Relaxed surfaces of GeCu3 (I4/mmm)

Miller indices refer to the conventional cell with roughly a = 3.6 Å, c = 7.5 Å. A slab's termination, or an adsorbate's site, needn't be the most stable one. Unless it was free, the lattice is the bulk crystal's, which may come from another functional.

A (112) slab (21 Cu and 7 Ge atoms), relaxed in r2SCAN:
28
Lattice="4.483 0 0 0 5.2072 0 0 0 26.857" pbc="T T F"
Ge 0.039 0 6.953
Cu 0.019 2.604 7.046
Cu 2.242 1.291 7.089
Cu 2.242 3.916 7.089
Ge 2.98 2.604 9.135
Cu 2.997 0 9.18
Cu 0.728 1.283 9.201
Cu 0.728 3.924 9.201
Ge 1.482 0 11.31
Cu 3.704 1.307 11.311
Cu 1.457 2.604 11.302
Cu 3.704 3.9 11.311
Cu 4.43 0 13.428
Cu 2.188 1.3 13.428
Ge 4.43 2.604 13.428
Cu 2.188 3.907 13.428
Ge 2.894 0 15.547
Cu 0.672 1.307 15.546
Cu 0.672 3.9 15.546
Cu 2.919 2.604 15.555
Cu 1.38 0 17.677
Cu 3.648 1.283 17.656
Ge 1.396 2.604 17.722
Cu 3.648 3.924 17.656
Cu 2.135 1.291 19.768
Cu 4.357 2.604 19.811
Cu 2.135 3.916 19.768
Ge 4.337 0 19.904

A (103) slab (42 Cu and 14 Ge atoms), relaxed in r2SCAN:
56
Lattice="6.8711 0 0 1.9731 7.0948 0 0 0 28.3489" pbc="T T F"
Ge 6.859 4.426 7.524
Ge 0.989 0.188 7.686
Cu 7.478 6.72 7.693
Cu 5.097 6.236 7.909
Cu 1.854 2.492 8.036
Cu 6.261 2.091 8.122
Cu 2.367 5.019 8.548
Ge 3.992 1.274 8.812
Cu 4.905 4.119 9.085
Cu 6.488 0.214 9.83
Cu 7.367 3.651 9.8
Cu 3.911 6.414 10.046
Cu 2.957 3.074 10.156
Cu 6.373 5.908 10.308
Cu 5.415 2.304 10.689
Ge 1.061 1.629 11.191
Ge 1.961 5.196 11.161
Cu 3.452 0.885 11.446
Cu 4.46 4.525 11.614
Cu 5.814 0.244 12.183
Cu 6.842 3.874 12.19
Cu 3.438 6.703 12.637
Cu 2.437 3.134 12.682
Ge 5.86 6.022 13.124
Ge 4.862 2.468 13.153
Cu 7.317 1.776 13.674
Cu 8.327 5.336 13.686
Cu 2.89 1.107 14.174
Cu 3.877 4.655 14.174
Cu 5.334 0.439 14.675
Cu 6.297 3.973 14.663
Ge 1.893 3.287 15.225
Ge 2.891 6.841 15.196
Cu 4.315 2.606 15.712
Cu 5.317 6.175 15.667
Cu 6.837 1.97 16.166
Cu 7.782 5.435 16.159
Cu 3.293 4.784 16.735
Cu 2.328 1.329 16.902
Ge 4.719 0.585 17.158
Ge 5.792 4.113 17.188
Cu 2.338 7.005 17.66
Cu 1.381 3.401 18.041
Cu 4.797 6.235 18.192
Cu 3.842 2.895 18.303
Cu 6.163 2 18.519
Cu 7.258 5.658 18.549
Cu 2.848 5.19 19.264
Ge 1.788 0.941 19.537
Cu 5.386 4.29 19.801
Cu 6.39 0.123 20.227
Cu 5.899 6.818 20.313
Cu 2.656 3.073 20.44
Ge 4.791 2.026 20.663
Cu 7.146 2.589 20.656
Ge 7.765 4.883 20.825

A (213) slab (48 Cu and 16 Ge atoms), relaxed in r2SCAN:
64
Lattice="8.2333 0 0 -1.6467 8.8134 0 0 0 25.0495" pbc="T T F"
Cu 6.996 5.93 7.495
Ge 1.097 6.303 7.549
Cu -0.574 8.335 7.549
Ge 1.817 1.885 7.709
Cu 0.219 3.891 7.654
Cu 2.593 4.351 8.138
Cu 1.751 8.764 8.133
Cu 3.32 6.778 8.392
Cu 4.135 2.377 8.455
Cu 5.749 0.456 8.775
Cu 5.027 4.875 8.78
Ge 6.534 2.811 8.903
Ge 5.652 7.348 8.859
Cu -0.001 0.905 9.327
Cu -0.754 5.091 9.668
Cu -0.008 7.577 9.803
Cu 0.93 3.196 9.871
Cu 1.649 5.693 10.14
Cu 2.45 1.224 10.177
Ge 3.345 3.742 10.447
Ge 2.486 8.105 10.462
Cu 4.13 6.179 10.831
Cu 4.926 1.738 10.852
Cu 4.994 8.593 11.103
Cu 5.754 4.15 11.185
Cu 7.395 2.22 11.412
Cu 6.543 6.621 11.45
Ge 0.806 0.211 11.832
Ge -0.001 4.606 11.928
Cu 1.665 2.636 12.209
Cu 0.799 7.032 12.196
Cu 3.277 0.651 12.538
Cu 2.486 5.095 12.511
Cu 4.098 3.11 12.841
Cu 3.318 7.528 12.854
Ge 5.765 1.14 13.122
Ge 4.958 5.535 13.217
Cu 6.602 3.526 13.637
Cu 5.807 7.939 13.599
Cu 0.009 1.596 13.864
Cu -0.877 5.967 13.947
Cu 0.838 4.008 14.197
Cu -0.013 8.38 14.218
Ge 2.419 2.004 14.603
Ge 1.631 6.454 14.587
Cu 4.114 0.053 14.91
Cu 3.313 4.522 14.872
Cu 4.833 2.55 15.178
Cu 4.125 6.983 15.246
Cu 6.518 0.655 15.382
Cu 5.764 4.84 15.722
Ge 7.462 2.935 16.146
Ge 6.698 7.212 16.19
Cu 0.736 0.871 16.27
Cu 0.014 5.29 16.274
Cu 1.628 3.369 16.594
Cu 0.797 7.781 16.657
Cu 3.171 1.395 16.911
Cu 2.365 5.796 16.916
Ge 3.946 3.861 17.341
Cu 5.545 1.855 17.395
Cu 4.691 6.224 17.5
Ge 3.019 8.256 17.5
Cu 5.354 8.629 17.555

A (111) slab (54 Cu and 18 Ge atoms), relaxed in r2SCAN:
72
Lattice="5.2072 0 0 0 15.4986 0 0 0 25.1751" pbc="T T F"
Ge 0 15.403 7.098
Cu 2.604 15.373 7.154
Cu 1.283 13.341 7.789
Cu 3.924 13.341 7.789
Cu 1.303 5.446 7.938
Cu 3.904 5.446 7.938
Ge 2.604 3.371 8.136
Ge 0 11.243 8.179
Cu 0 3.378 8.309
Cu 2.604 11.27 8.287
Cu 1.293 1.291 8.82
Cu 3.914 1.291 8.82
Cu 1.303 9.162 8.832
Cu 3.905 9.162 8.832
Ge 0 7.083 9.216
Cu 2.604 7.007 9.374
Cu 0 14.672 9.613
Ge 2.604 14.668 9.579
Cu 1.327 4.654 10.217
Cu 3.881 4.654 10.217
Cu 1.291 12.493 10.206
Cu 3.916 12.493 10.206
Cu 2.604 2.519 10.689
Ge 2.604 10.311 10.672
Cu 0 10.355 10.717
Ge 0 2.494 10.756
Cu 1.297 8.164 11.27
Cu 3.91 8.164 11.27
Cu 1.303 0.425 11.445
Cu 3.904 0.425 11.445
Cu 0 6.048 11.809
Ge 2.604 6.017 11.942
Ge 0 13.777 12.038
Cu 2.604 13.764 12.041
Cu 1.288 3.844 12.588
Cu 3.919 3.844 12.588
Cu 1.313 11.593 12.588
Cu 3.894 11.593 12.588
Ge 0 9.409 13.137
Cu 2.604 9.422 13.134
Ge 2.604 1.671 13.233
Cu 0 1.639 13.366
Cu 1.303 7.263 13.73
Cu 3.904 7.263 13.73
Cu 1.297 15.022 13.905
Cu 3.91 15.022 13.905
Ge 0 5.193 14.419
Cu 2.604 5.168 14.486
Cu 0 12.831 14.458
Ge 2.604 12.875 14.503
Cu 1.327 3.033 14.958
Cu 3.881 3.033 14.958
Cu 1.291 10.693 14.969
Cu 3.916 10.693 14.969
Cu 0 8.514 15.562
Ge 2.604 8.518 15.596
Cu 2.604 0.681 15.801
Ge 0 0.604 15.96
Cu 1.303 14.024 16.343
Cu 3.905 14.024 16.343
Cu 1.293 6.396 16.356
Cu 3.914 6.396 16.356
Cu 0 4.309 16.866
Cu 2.604 11.916 16.888
Ge 2.604 4.316 17.039
Ge 0 11.943 16.996
Cu 1.303 2.241 17.238
Cu 3.904 2.241 17.238
Cu 1.283 9.845 17.386
Cu 3.924 9.845 17.386
Cu 2.604 7.813 18.021
Ge 0 7.783 18.077
